Relaxed structures: I4/mmm CaO2(001) on Fm-3m PbS(100)

8 cells of CaO2(001) on 5 of PbS(100), with [1-10] along [01-3]; the film is strained by +1.5% and +1.5% in the plane and −1.2% along its normal. The learned potential PET-MAD placed the film on the substrate, for up to three pairs of terminations. DFT then relaxed up to 6 Å on each side of the interface, with the rest of the substrate held and the rest of the film rigid, and the same atoms of each slab alone.

The strained slab of I4/mmm CaO2(001) alone (48 Ca and 96 O atoms), relaxed in r2SCAN+rVV10:
144
Lattice="4.2033 8.4066 0 -8.4066 4.2033 0 0 0 32" pbc="T T F"
O -2.088 3.4 7.122
O 1.064 4.447 7.127
O -6.647 5.38 7.128
O -3.497 6.433 7.122
O -0.342 7.481 7.128
O 2.807 8.535 7.123
O -4.19 9.705 7.123
O -1.038 10.751 7.126
Ca -0.26 2.096 7.885
Ca -4.177 4.292 7.884
Ca -1.025 5.341 7.894
Ca 2.128 6.394 7.886
Ca -5.513 7.348 7.894
Ca -2.362 8.4 7.885
Ca 0.792 9.45 7.894
Ca -3.126 11.646 7.894
O -2.338 3.022 8.556
O 0.813 4.067 8.56
O -6.218 5.225 8.561
O -3.071 6.28 8.556
O 0.086 7.327 8.561
O 3.235 8.382 8.557
O -4.44 9.326 8.556
O -1.288 10.373 8.56
O -0.031 2.329 10.327
O -4.5 4.341 10.327
O -1.349 5.393 10.328
O 1.804 6.443 10.327
O -5.284 7.585 10.327
O -2.132 8.634 10.327
O 1.021 9.687 10.327
O -3.451 11.697 10.328
Ca -2.155 3.228 11.053
Ca 0.998 4.278 11.053
Ca -6.491 5.285 11.053
Ca -3.339 6.336 11.052
Ca -0.186 7.386 11.053
Ca 2.966 8.438 11.052
Ca -4.256 9.533 11.054
Ca -1.104 10.583 11.053
O -0.082 2.046 11.786
O -4.285 4.147 11.786
O -1.133 5.198 11.786
O 2.02 6.249 11.786
O -5.336 7.3 11.786
O -2.184 8.351 11.786
O 0.969 9.402 11.786
O -3.234 11.503 11.786
O -2.183 3.097 13.563
O 0.97 4.147 13.563
O -6.386 5.198 13.563
O -3.233 6.249 13.563
O -0.081 7.3 13.563
O 3.072 8.351 13.563
O -4.284 9.402 13.563
O -1.132 10.453 13.563
Ca -0.081 2.045 14.313
Ca -4.284 4.147 14.313
Ca -1.132 5.198 14.313
Ca 2.021 6.249 14.313
Ca -5.335 7.3 14.313
Ca -2.183 8.35 14.313
Ca 0.97 9.401 14.313
Ca -3.233 11.503 14.313
O -2.184 3.097 15.063
O 0.969 4.147 15.063
O -6.387 5.198 15.063
O -3.234 6.249 15.063
O -0.082 7.3 15.063
O 3.071 8.351 15.063
O -4.285 9.402 15.063
O -1.133 10.453 15.063
O -0.081 2.046 16.84
O -4.284 4.147 16.84
O -1.132 5.198 16.84
O 2.021 6.249 16.84
O -5.335 7.3 16.84
O -2.183 8.351 16.84
O 0.97 9.402 16.84
O -3.233 11.503 16.84
Ca -2.183 3.096 17.59
Ca 0.97 4.147 17.59
Ca -6.386 5.198 17.59
Ca -3.233 6.249 17.59
Ca -0.081 7.3 17.59
Ca 3.071 8.35 17.59
Ca -4.284 9.401 17.59
Ca -1.132 10.452 17.59
O -0.082 2.046 18.34
O -4.285 4.147 18.34
O -1.133 5.198 18.34
O 2.02 6.249 18.34
O -5.336 7.3 18.34
O -2.184 8.351 18.34
O 0.969 9.402 18.34
O -3.234 11.503 18.34
O -2.183 3.097 20.117
O 0.97 4.147 20.117
O -6.386 5.198 20.117
O -3.233 6.249 20.117
O -0.081 7.3 20.117
O 3.072 8.351 20.117
O -4.284 9.402 20.117
O -1.132 10.453 20.117
Ca -0.185 2.081 20.831
Ca -4.388 4.183 20.831
Ca -1.236 5.234 20.831
Ca 1.917 6.285 20.831
Ca -5.439 7.335 20.831
Ca -2.286 8.386 20.831
Ca 0.866 9.437 20.831
Ca -3.337 11.539 20.831
O -2.421 3.182 21.588
O 0.731 4.233 21.588
O -6.624 5.284 21.588
O -3.472 6.335 21.588
O -0.32 7.386 21.588
O 2.833 8.436 21.588
O -4.523 9.487 21.588
O -1.37 10.538 21.588
O -0.164 2.073 23.391
O -4.367 4.175 23.391
O -1.214 5.226 23.391
O 1.938 6.276 23.391
O -5.418 7.327 23.391
O -2.265 8.378 23.391
O 0.887 9.429 23.391
O -3.316 11.531 23.391
Ca -2.274 3.123 24.07
Ca 0.878 4.174 24.07
Ca -6.477 5.225 24.07
Ca -3.325 6.276 24.07
Ca -0.172 7.327 24.07
Ca 2.98 8.378 24.07
Ca -4.376 9.428 24.07
Ca -1.223 10.479 24.07
O -0.19 2.071 24.896
O -4.393 4.172 24.896
O -1.241 5.223 24.896
O 1.912 6.274 24.896
O -5.444 7.325 24.896
O -2.291 8.376 24.896
O 0.861 9.426 24.896
O -3.342 11.528 24.896
